Relaxed structures from a DFT study of these cases:
- N on Si's site with added H near the interface of Al2O3 on Si(001)
- N on Si's site near the interface of Al2O3 on Si(001)

They can include metastable forms and reference structures, such as a clean host or a free molecule. Learned potentials proposed many of the starting structures, and made any amorphous part.

A periodic cell (Al54H4NO93Si103, net moment 1 μB), relaxed in r2SCAN:
255
Lattice="10.8885 0 0 0 10.8885 0 0.0498 0.3116 31.9149" pbc="T T T"
O 1.496 4.258 0.018
O 4.077 7.096 0.1
Si 0.271 5.295 0.518
Si 5.144 5.919 0.525
Si 6.043 10.429 0.492
Si 8.394 2.577 0.551
Si 7.783 8.767 0.631
Si 10.731 0.434 0.676
Si 2.606 3.196 0.673
Si 3.077 8.254 0.704
Si 1.428 6.955 1.805
Si 6.856 6.968 1.822
Si 6.911 1.328 1.853
Si 1.481 1.547 1.933
Si 9.61 4.157 1.87
Si 9.544 9.691 1.882
Si 4.151 4.336 1.974
Si 4.354 9.672 1.993
Si 2.894 0.159 3.222
Si 5.566 2.842 3.153
Si 8.259 5.591 3.155
Si 0.09 8.312 3.174
Si 0.065 2.849 3.308
Si 2.762 5.656 3.309
Si 8.272 0.133 3.353
Si 5.598 8.263 3.36
Si 6.919 4.217 4.545
Si 1.483 9.672 4.547
Si 4.214 1.531 4.594
Si 1.441 4.233 4.634
Si 9.619 6.949 4.559
Si 9.639 1.5 4.687
Si 4.173 6.95 4.67
Si 6.952 9.624 4.697
Si 0.145 0.12 5.97
Si 5.578 0.158 5.965
Si 2.83 2.866 5.965
Si 8.269 2.9 5.981
Si 0.085 5.6 5.963
Si 5.562 5.56 5.959
Si 2.828 8.34 5.976
Si 8.31 8.264 6.021
Si 1.494 1.485 7.347
Si 6.932 1.517 7.344
Si 4.204 4.211 7.319
Si 1.474 6.949 7.313
Si 4.23 9.678 7.321
Si 9.673 9.661 7.336
Si 9.631 4.253 7.359
Si 6.927 6.9 7.369
Si 2.905 0.14 8.687
Si 8.31 0.145 8.692
Si 0.096 2.849 8.691
Si 5.564 2.876 8.692
Si 2.856 5.585 8.663
Si 0.132 8.301 8.677
Si 5.585 8.314 8.704
Si 8.282 5.57 8.779
Si 1.486 4.218 10.006
Si 4.237 6.917 10.046
Si 1.552 9.623 9.984
Si 4.258 1.502 10.065
Si 9.64 1.488 10.106
Si 6.917 4.16 10.129
Si 9.648 7.014 10.082
Si 6.959 9.69 10.08
Si 0.247 0.115 11.315
Si 0.109 5.58 11.342
Si 2.87 2.869 11.357
Si 2.845 8.246 11.382
Si 5.632 0.172 11.466
Si 5.633 5.624 11.458
Si 8.345 8.418 11.503
Si 8.188 2.736 11.558
Si 1.531 1.496 12.706
Si 4.23 4.207 12.706
Si 9.565 4.273 12.655
Si 1.475 6.871 12.733
Si 4.223 9.65 12.654
Si 9.845 9.779 12.81
Si 6.999 7.02 12.853
Si 6.836 1.401 13.163
Si 10.741 2.712 13.874
Si 2.817 5.452 14.031
Si 2.903 10.967 14.04
Si 0.152 8.241 14.093
Si 5.612 8.473 14.098
Si 8.356 5.596 14.203
Si 5.425 2.923 14.277
Si 9.417 0.662 14.425
N 7.627 0.503 14.532
Si 4.199 6.962 15.235
Si 1.252 4.09 15.28
Si 1.508 9.633 15.369
Si 6.865 10.037 15.519
Si 3.983 1.511 15.589
Si 6.911 4.271 15.555
Si 9.665 7.035 15.617
Si 0.153 0.451 16.185
Si 1.894 2.183 16.475
Si 5.836 6.074 16.621
Si 2.714 8.091 16.602
Si 0.49 5.794 16.705
Si 8.098 8.393 16.858
O 6.877 7.291 17.021
Si 5.541 0.524 17.099
Si 7.977 2.779 17.146
O 1.642 6.919 17.097
H 10.482 0.246 17.552
O 6.904 1.475 17.56
O 3.57 8.708 17.808
H 5.214 5.587 17.866
O 1.984 2.267 18.134
O 0.367 5.052 18.167
O 8.546 8.938 18.306
O 8.229 3.409 18.583
O 5.137 0.405 18.739
Al 0.938 3.626 19.215
O 1.347 10.055 19.201
Al 1.526 0.86 19.293
Al 6.95 0.918 19.43
Al 3.703 8.242 19.455
O 8.71 0.658 19.639
O 2.406 4.615 19.587
O 5.41 7.62 19.585
O 0.262 2.054 19.711
Al 1.085 6.05 19.725
O 5.318 4.697 19.855
O 7.836 5.635 19.874
Al 8.601 9.684 19.912
O 2.186 7.475 19.969
Al 6.173 6.144 20.056
O 10.622 7.226 20.062
Al 7.564 3.798 20.225
Al 0.783 8.8 20.319
O 6.852 10.175 20.304
Al 4.379 0.203 20.421
O 6.512 2.314 20.358
O 2.821 1.044 20.498
O 0.167 4.699 20.543
Al 3.807 4.409 20.585
Al 9.761 1.618 20.671
Al 9.063 6.637 20.699
O 4.232 9.391 20.694
O 10.11 9.649 20.811
Al 5.996 8.713 20.965
O 8.028 8.125 21.067
O 9.019 3.152 21.223
O 4.056 3.026 21.651
O 6.048 6.632 21.795
O 5.173 0.724 21.931
O 3.338 5.501 22.001
O 10.557 0.939 22.07
Al 2.721 1.912 22.051
Al 5.781 2.499 22.091
O 6.868 4.069 22.078
Al 10.377 4.426 22.141
O 1.337 9.226 22.084
O 9.025 5.703 22.236
O 1.44 3.132 22.363
Al 10.597 10.038 22.519
O 6.177 9.142 22.735
Al 4.591 6.464 22.753
O 7.313 1.673 22.928
Al 8.162 8.453 22.879
Al 6.622 10.932 22.917
Al 8.27 3.123 23.018
Al 2.113 4.644 22.984
O 0.662 5.608 23.042
Al 7.172 5.592 23.112
O 9.953 8.307 23.169
O 2.117 0.909 23.342
O 3.936 7.968 23.259
O 8.309 10.222 23.26
Al 2.383 8.78 23.391
Al 0.363 1.806 23.546
O 10.016 3.177 23.491
Al 10.858 6.994 23.941
O 5.25 2.732 23.978
O 5.43 5.577 23.991
O 7.611 7.164 23.962
O 7.894 4.363 24.33
Al 4.942 9.176 24.278
O 10.713 10.817 24.255
O 2.947 4.113 24.421
O 5.695 10.826 24.51
O 1.423 7.848 24.559
Al 4.706 4.207 24.712
O 3.163 9.766 24.709
Al 9.096 10.488 24.845
Al 2.115 0.446 25.095
Al 5.044 1.423 25.103
O 1.002 2.055 25.321
O 10.22 6.157 25.355
Al 8.84 5.065 25.603
O 3.414 1.575 25.712
Al 7.368 7.688 25.656
O 5.677 8.296 25.653
O 8.526 9.053 25.713
Al 2.28 3.163 25.866
O 8.535 0.623 26.189
Al 1.967 8.439 26.186
O 1.407 10.217 26.434
O 4.46 4.347 26.488
O 1.825 4.923 26.535
O 7.697 6.108 26.454
O 5.853 2.023 26.57
O 9.846 4.227 26.819
O 3.439 7.444 26.761
Al 0.259 5.743 26.909
Al 3.359 5.709 27.068
Al 7.335 1.381 27.186
O 0.769 7.52 27.171
Al 5.157 8.117 27.426
Al 8.207 9.756 27.377
O 2.709 2.904 27.746
Al 4.706 2.873 27.686
O 7.226 8.294 27.69
Al 0.391 10.862 27.747
Al 9.657 2.981 28.005
O 9.917 9.726 27.97
O 7.945 2.653 28.191
Al 7.597 6.595 28.182
O 7.033 10.894 28.219
O 10.601 1.52 28.343
O 5.631 6.548 28.266
O 4.662 9.432 28.395
O 9.418 6.895 28.546
Al 10.629 8.134 28.484
O 0.503 5.229 28.678
O 4.415 1.36 28.783
Al 1.888 4.197 28.907
O 3.297 5.284 28.854
O 1.792 10.939 28.922
Al 2.686 1.545 28.951
O 5.586 3.781 28.96
Al 5.441 10.759 29.13
O 7.949 5.227 29.302
Al 4.985 5.404 29.419
Al 7.267 3.642 29.547
Al 9.804 5.413 29.626
O 9.902 3.517 29.69
O 1.634 2.688 29.911
O 0.581 8.574 29.873
Al 10.839 2.068 30.185
Al 1.42 9.931 30.366
O 5.726 10.928 30.843
O 0.408 0.416 31.023
O 5.545 5.546 31.026
O 7.548 3.16 31.166
O 10.315 6.014 31.169
H 8.258 8.711 31.159
H 3.471 2.9 31.498
O 2.647 9.609 31.488
O 9.81 1.978 31.881

A periodic cell (Al54H4NO93Si103, net moment 1 μB), relaxed in r2SCAN:
255
Lattice="10.8885 0 0 0 10.8885 0 0.0498 0.3116 31.9149" pbc="T T T"
O 1.494 4.297 0.039
O 4.081 7.148 0.116
Si 0.268 5.336 0.523
Si 5.142 5.964 0.533
Si 6.045 10.476 0.507
Si 8.401 2.618 0.56
Si 10.736 0.477 0.699
Si 2.606 3.246 0.7
Si 3.077 8.302 0.718
Si 7.79 8.824 0.668
Si 1.42 7.011 1.814
Si 6.848 7.024 1.843
Si 6.908 1.39 1.866
Si 9.602 4.215 1.881
Si 9.541 9.758 1.927
Si 1.478 1.604 1.961
Si 4.148 4.398 1.999
Si 4.348 9.731 2.005
Si 2.898 0.223 3.245
Si 5.571 2.91 3.175
Si 8.26 5.656 3.174
Si 0.099 8.377 3.199
Si 0.06 2.921 3.328
Si 2.76 5.728 3.329
Si 8.265 0.217 3.384
Si 5.594 8.332 3.381
Si 4.212 1.605 4.615
Si 6.918 4.293 4.57
Si 9.615 7.026 4.578
Si 1.488 9.743 4.577
Si 9.634 1.589 4.723
Si 1.432 4.315 4.656
Si 4.164 7.03 4.699
Si 6.934 9.714 4.719
Si 0.156 0.208 5.992
Si 5.558 0.238 6.01
Si 2.829 2.95 5.977
Si 8.262 2.99 6.024
Si 5.566 5.647 5.982
Si 0.083 5.69 5.992
Si 2.827 8.421 6.022
Si 8.313 8.37 6.025
Si 4.195 4.298 7.33
Si 1.508 1.573 7.375
Si 6.918 1.6 7.38
Si 9.624 4.36 7.396
Si 1.457 7.047 7.362
Si 6.927 7.027 7.369
Si 4.21 9.767 7.391
Si 9.675 9.761 7.353
Si 8.311 0.231 8.718
Si 0.1 2.935 8.7
Si 5.543 2.969 8.716
Si 2.853 5.671 8.682
Si 0.123 8.429 8.727
Si 2.885 0.235 8.773
Si 8.295 5.749 8.784
Si 5.599 8.411 8.753
Si 1.483 4.296 10.015
Si 4.275 1.587 10.137
Si 9.628 1.598 10.116
Si 6.895 4.354 10.053
Si 4.216 7.02 10.065
Si 1.481 9.761 10.099
Si 7.005 9.77 10.144
Si 9.641 7.183 10.16
Si 0.139 5.714 11.318
Si 2.824 2.93 11.399
Si 8.216 3.002 11.413
Si 2.854 8.373 11.409
Si 0.125 0.233 11.475
Si 5.739 0.289 11.521
Si 5.605 5.715 11.465
Si 8.356 8.564 11.687
Si 9.589 4.443 12.621
Si 4.229 4.248 12.698
Si 1.518 6.935 12.737
Si 4.279 9.758 12.664
Si 1.453 1.615 12.803
Si 6.968 7.07 12.894
Si 7.066 1.701 13.034
Si 9.881 9.918 13.179
Si 10.735 2.981 13.965
Si 2.839 5.491 14.03
Si 2.892 11.006 14.019
Si 5.507 8.435 14.132
Si 5.431 2.927 14.209
Si 8.309 5.618 14.213
Si 0.166 8.182 14.164
N 9.743 10.951 14.659
Si 8.878 1.6 14.759
Si 1.329 4.188 15.3
Si 4.189 6.917 15.297
Si 1.631 9.547 15.345
Si 6.86 4.227 15.53
Si 4.016 1.496 15.554
Si 9.618 6.99 15.666
Si 0.139 0.274 15.905
Si 6.542 9.592 15.896
Si 1.868 2.142 16.345
Si 0.486 5.802 16.736
Si 5.746 5.884 16.671
Si 2.735 8.045 16.675
Si 7.879 2.579 16.913
Si 7.974 8.102 17.045
Si 5.444 0.406 17.127
H 10.307 0.318 17.213
O 1.591 6.954 17.194
O 6.912 6.861 17.336
O 6.851 1.33 17.512
H 4.943 5.309 17.766
O 3.583 8.674 17.878
O 1.878 2.143 18.012
O 0.345 5.005 18.163
O 8.366 3.184 18.331
O 8.558 8.717 18.404
O 5.09 0.369 18.774
Al 1.513 0.788 19.244
Al 0.897 3.564 19.187
O 1.288 9.99 19.161
Al 6.949 0.824 19.402
Al 3.721 8.147 19.503
O 8.716 0.552 19.617
O 2.384 4.519 19.563
O 5.418 7.527 19.622
O 0.275 1.986 19.711
Al 1.087 5.989 19.713
O 5.277 4.666 19.795
O 7.881 5.496 19.828
Al 8.605 9.584 19.934
Al 7.723 3.661 20.023
O 2.194 7.402 19.997
Al 6.213 6.042 20.062
O 10.632 7.166 20.057
O 6.572 2.288 20.26
Al 0.778 8.738 20.312
O 6.855 10.08 20.27
Al 4.35 11.02 20.426
O 2.794 0.975 20.473
O 0.146 4.65 20.521
Al 3.797 4.35 20.554
Al 9.778 1.504 20.653
Al 9.085 6.538 20.684
O 4.235 9.32 20.721
O 10.111 9.579 20.832
Al 6.006 8.638 20.968
O 9.045 3.059 21.145
O 8.041 8.026 21.077
O 4.065 2.956 21.603
O 6.085 6.543 21.797
O 5.218 0.683 21.872
Al 2.701 1.876 22.012
Al 5.816 2.466 22.022
O 3.359 5.439 21.984
O 10.578 0.869 22.064
O 6.883 4.006 22.07
Al 10.421 4.362 22.139
O 1.354 9.172 22.077
O 9.047 5.619 22.225
O 1.441 3.112 22.336
Al 10.615 9.975 22.526
Al 4.616 6.397 22.743
O 6.187 9.087 22.727
O 7.339 1.615 22.871
Al 8.187 8.385 22.877
Al 6.636 10.884 22.895
Al 8.27 3.083 22.966
Al 2.138 4.602 22.98
O 0.686 5.564 23.036
Al 7.185 5.521 23.104
O 9.975 8.254 23.178
O 8.32 10.16 23.248
O 2.12 0.884 23.324
O 3.955 7.899 23.256
O 10.016 3.111 23.448
Al 2.406 8.72 23.378
Al 0.36 1.742 23.543
Al 10.884 6.946 23.942
O 5.267 2.681 23.952
O 5.445 5.526 23.996
O 7.63 7.102 23.958
O 7.917 4.305 24.325
Al 4.958 9.129 24.261
O 10.719 10.773 24.257
O 2.962 4.067 24.417
O 5.708 10.786 24.484
O 1.446 7.803 24.559
Al 4.727 4.148 24.703
O 3.182 9.732 24.672
Al 9.097 10.443 24.836
Al 2.137 0.406 25.076
Al 5.059 1.382 25.085
O 1.01 2.015 25.311
O 10.237 6.116 25.351
Al 8.85 5.028 25.594
Al 7.377 7.645 25.643
O 5.69 8.263 25.646
O 3.427 1.534 25.695
O 8.534 9.009 25.707
Al 2.293 3.119 25.859
O 8.531 0.581 26.177
Al 1.978 8.402 26.188
O 1.436 10.186 26.43
O 4.48 4.309 26.482
O 1.843 4.889 26.54
O 7.712 6.074 26.452
O 5.859 1.986 26.561
O 9.861 4.196 26.812
O 3.453 7.418 26.758
Al 0.272 5.713 26.905
Al 3.387 5.679 27.058
Al 7.344 1.351 27.18
O 0.778 7.492 27.172
Al 5.176 8.096 27.426
Al 8.216 9.728 27.368
Al 4.724 2.847 27.684
O 2.721 2.87 27.734
O 7.231 8.269 27.688
Al 0.407 10.844 27.735
Al 9.664 2.958 28
O 9.932 9.707 27.951
O 7.952 2.628 28.182
Al 7.607 6.572 28.176
O 7.048 10.869 28.222
O 10.612 1.502 28.339
O 5.64 6.519 28.257
O 4.682 9.409 28.401
O 9.425 6.882 28.544
Al 10.639 8.117 28.483
O 0.51 5.211 28.674
O 4.427 1.339 28.785
O 3.313 5.258 28.843
Al 1.901 4.179 28.877
O 1.792 10.931 28.927
Al 2.698 1.528 28.956
O 5.597 3.762 28.967
Al 5.456 10.741 29.137
O 7.957 5.209 29.296
Al 4.995 5.388 29.424
Al 7.282 3.623 29.539
Al 9.812 5.402 29.622
O 9.905 3.504 29.683
O 1.649 2.685 29.907
O 0.578 8.577 29.876
Al 10.853 2.068 30.185
Al 1.406 9.94 30.378
O 5.74 10.941 30.85
O 0.404 0.431 31.045
O 5.531 5.578 31.035
O 7.558 3.174 31.167
O 10.316 6.022 31.16
H 8.281 8.773 31.2
H 3.47 2.946 31.526
O 2.645 9.645 31.492
O 9.822 2.018 31.899

A periodic cell (Al54H4NO93Si103, charge +1), relaxed in r2SCAN:
255
Lattice="10.8885 0 0 0 10.8885 0 0.0498 0.3116 31.9149" pbc="T T T"
O 4.087 7.092 0.096
Si 0.283 5.291 0.511
Si 5.153 5.915 0.524
Si 6.049 10.426 0.489
Si 8.398 2.57 0.552
Si 7.79 8.763 0.625
Si 10.735 0.423 0.679
Si 2.616 3.195 0.662
Si 3.086 8.25 0.695
Si 1.437 6.952 1.797
Si 6.865 6.964 1.817
Si 6.916 1.322 1.854
Si 1.49 1.545 1.924
Si 9.622 4.151 1.863
Si 9.548 9.682 1.882
Si 4.157 4.332 1.971
Si 4.36 9.667 1.987
Si 5.572 2.838 3.149
Si 8.269 5.586 3.146
Si 2.901 0.156 3.213
Si 0.098 8.305 3.168
Si 0.074 2.844 3.301
Si 2.768 5.652 3.303
Si 8.278 0.127 3.35
Si 5.606 8.258 3.353
Si 6.928 4.213 4.535
Si 1.491 9.668 4.537
Si 4.22 1.526 4.588
Si 1.448 4.229 4.627
Si 9.626 6.944 4.552
Si 9.647 1.496 4.679
Si 4.181 6.946 4.662
Si 6.958 9.618 4.691
Si 5.571 5.555 5.948
Si 0.154 0.115 5.96
Si 5.584 0.153 5.958
Si 2.837 2.862 5.957
Si 8.276 2.896 5.971
Si 0.092 5.596 5.955
Si 2.835 8.337 5.965
Si 8.317 8.259 6.013
Si 1.501 1.48 7.338
Si 6.938 1.514 7.333
Si 4.211 4.207 7.308
Si 9.637 4.248 7.349
Si 1.482 6.946 7.302
Si 4.237 9.673 7.312
Si 9.68 9.657 7.326
Si 6.934 6.894 7.358
Si 2.914 0.136 8.677
Si 8.316 0.143 8.679
Si 0.102 2.845 8.68
Si 5.569 2.873 8.682
Si 2.865 5.583 8.651
Si 0.14 8.299 8.664
Si 5.591 8.307 8.692
Si 8.29 5.565 8.768
Si 1.494 4.214 9.991
Si 4.243 6.913 10.037
Si 1.561 9.619 9.971
Si 4.267 1.497 10.056
Si 9.645 1.486 10.094
Si 6.922 4.157 10.116
Si 9.657 7.01 10.067
Si 6.965 9.684 10.064
Si 0.255 0.114 11.297
Si 2.873 2.863 11.343
Si 0.121 5.58 11.325
Si 5.64 5.619 11.449
Si 2.852 8.243 11.371
Si 5.639 0.16 11.454
Si 8.19 2.732 11.546
Si 8.355 8.416 11.485
Si 9.577 4.267 12.631
Si 4.225 9.649 12.647
Si 1.532 1.493 12.694
Si 4.227 4.206 12.693
Si 1.483 6.869 12.721
Si 6.999 7.031 12.838
Si 9.858 9.773 12.789
Si 6.847 1.383 13.148
Si 10.743 2.713 13.863
Si 2.82 5.447 14.023
Si 2.895 10.963 14.029
Si 0.162 8.243 14.079
Si 5.618 8.483 14.096
Si 5.394 2.873 14.249
Si 8.409 5.636 14.168
Si 9.428 0.649 14.4
N 7.636 0.508 14.54
Si 4.201 6.966 15.218
Si 1.257 4.09 15.271
Si 6.873 4.318 15.425
Si 1.512 9.629 15.367
Si 6.877 10.046 15.526
Si 3.955 1.492 15.601
Si 9.685 7.053 15.618
Si 0.15 0.449 16.184
Si 1.879 2.19 16.487
Si 5.833 6.092 16.619
Si 2.725 8.095 16.61
Si 0.504 5.797 16.692
Si 8.109 8.398 16.857
O 6.895 7.28 17.01
Si 5.499 0.499 17.116
O 1.658 6.918 17.092
Si 7.566 3.002 17.235
H 10.442 0.259 17.538
O 6.832 1.556 17.54
O 3.588 8.715 17.809
H 5.256 5.536 17.855
O 1.972 2.282 18.143
O 0.361 5.056 18.144
O 8.552 8.937 18.302
O 8.239 3.468 18.558
O 5.153 0.401 18.772
Al 0.888 3.65 19.237
O 1.351 10.071 19.189
Al 1.513 0.876 19.296
Al 6.925 0.881 19.507
Al 3.715 8.234 19.457
O 8.688 0.654 19.633
O 2.355 4.631 19.628
O 5.424 7.618 19.579
O 0.236 2.059 19.711
Al 1.069 6.074 19.72
O 5.269 4.727 19.836
O 7.837 5.616 19.899
Al 8.605 9.649 19.923
O 2.187 7.488 19.959
Al 6.172 6.138 20.076
O 10.624 7.262 20.056
O 6.527 2.345 20.34
Al 7.611 3.802 20.292
Al 0.792 8.821 20.321
O 6.866 10.137 20.326
O 2.789 1.055 20.524
O 0.056 4.757 20.499
Al 4.333 11.086 20.459
Al 3.779 4.427 20.602
Al 9.759 1.576 20.69
Al 9.105 6.588 20.724
O 4.229 9.38 20.706
O 10.119 9.677 20.808
Al 5.994 8.687 20.987
O 8.062 8.097 21.076
O 9.04 3.12 21.239
O 4.044 3.029 21.65
O 6.053 6.653 21.799
O 5.211 0.724 21.904
Al 2.633 1.996 22.037
O 3.359 5.531 22.011
O 10.56 0.932 22.095
Al 5.776 2.506 22.098
O 6.877 4.072 22.078
O 1.342 9.244 22.092
O 1.407 3.279 22.234
Al 10.46 4.382 22.16
O 9.043 5.659 22.264
Al 10.586 10.028 22.53
O 6.181 9.142 22.744
Al 4.613 6.474 22.777
O 7.329 1.676 22.913
Al 8.171 8.44 22.883
Al 6.64 10.933 22.914
Al 8.293 3.12 23.035
Al 2.131 4.698 22.994
O 0.678 5.649 23.042
Al 7.198 5.582 23.133
O 9.963 8.309 23.177
O 8.322 10.215 23.246
O 3.941 7.964 23.287
O 2.057 1.029 23.366
Al 2.395 8.791 23.396
O 10.039 3.148 23.526
Al 0.287 1.719 23.656
O 5.263 2.732 23.969
O 5.445 5.561 23.995
Al 10.866 7.006 23.966
O 7.616 7.159 23.971
O 7.904 4.347 24.342
Al 4.951 9.197 24.276
O 10.682 10.824 24.278
O 2.939 4.081 24.404
O 5.734 10.838 24.512
O 1.432 7.878 24.579
O 3.199 9.857 24.612
Al 4.699 4.197 24.713
Al 9.062 10.485 24.855
Al 2.161 0.464 25.108
Al 5.069 1.43 25.107
O 0.992 2.026 25.402
O 10.222 6.153 25.364
Al 8.841 5.061 25.617
O 3.438 1.597 25.72
Al 7.354 7.683 25.667
O 5.665 8.301 25.655
O 8.505 9.052 25.715
Al 2.274 3.17 25.889
O 8.529 0.635 26.185
Al 1.937 8.407 26.234
O 1.442 10.199 26.426
O 4.443 4.341 26.486
O 1.823 4.933 26.509
O 7.69 6.101 26.457
O 5.863 2.035 26.573
O 9.846 4.221 26.828
O 3.426 7.442 26.77
Al 0.255 5.721 26.923
Al 3.349 5.703 27.083
Al 7.336 1.38 27.196
O 0.748 7.499 27.195
Al 5.15 8.113 27.432
Al 8.201 9.745 27.389
Al 4.698 2.866 27.688
O 7.22 8.282 27.693
Al 0.4 10.859 27.731
O 2.7 2.911 27.766
Al 9.66 2.971 28.015
O 9.923 9.719 27.954
O 7.947 2.645 28.204
Al 7.59 6.582 28.189
O 7.03 10.886 28.219
O 10.598 1.506 28.349
O 5.62 6.539 28.263
O 4.656 9.428 28.398
Al 10.611 8.127 28.504
O 9.407 6.884 28.558
O 0.506 5.211 28.685
O 4.411 1.352 28.776
O 3.289 5.282 28.867
O 1.791 10.928 28.915
Al 2.682 1.536 28.958
O 5.579 3.775 28.96
Al 1.888 4.188 28.965
Al 5.437 10.754 29.132
O 7.944 5.213 29.305
Al 4.982 5.398 29.424
Al 7.257 3.632 29.555
Al 9.798 5.4 29.633
O 9.907 3.506 29.699
O 1.634 2.664 29.934
O 0.571 8.567 29.886
Al 10.833 2.049 30.191
Al 1.42 9.923 30.365
O 5.729 10.93 30.842
O 0.408 0.401 31.027
O 5.553 5.538 31.026
O 7.548 3.151 31.171
O 10.318 6.01 31.169
H 8.267 8.708 31.154
H 3.489 2.903 31.492
O 2.658 9.602 31.476
O 9.809 1.964 31.884
O 1.562 4.572 31.911
